Relaxed point defects in CaNi4Al (Cmmm)

Each is one defect in a periodic cell, named by the atoms that it adds and removes. Nearby atoms may have rearranged, and its site needn't be the most stable one. Unless it was free, the lattice is the bulk crystal's, which may come from another functional.

One interstitial H atom (Al2Ca2HNi8), relaxed in PBEsol with the lattice free:
13
Lattice="-5.0832 -0.03 0 7.5995 -4.2065 -3.887 7.5995 -4.2065 3.8871" pbc="T T T"
Al 5.147 -4.274 -1.946
Ni 1.347 -2.171 -1.865
Ni 11.488 -6.363 -1.847
Ni 7.832 -7.062 -0.003
Ni 10.062 -5.694 -0.003
Ca 7.611 -4.282 -0.003
Ni 4.94 -2.848 -0.003
H 1.347 -2.171 -0.003
Ni -2.245 -1.494 -0.003
Ca -4.916 -0.06 -0.003
Ni 11.488 -6.363 1.842
Al 5.147 -4.274 1.941
Ni 1.347 -2.171 1.859
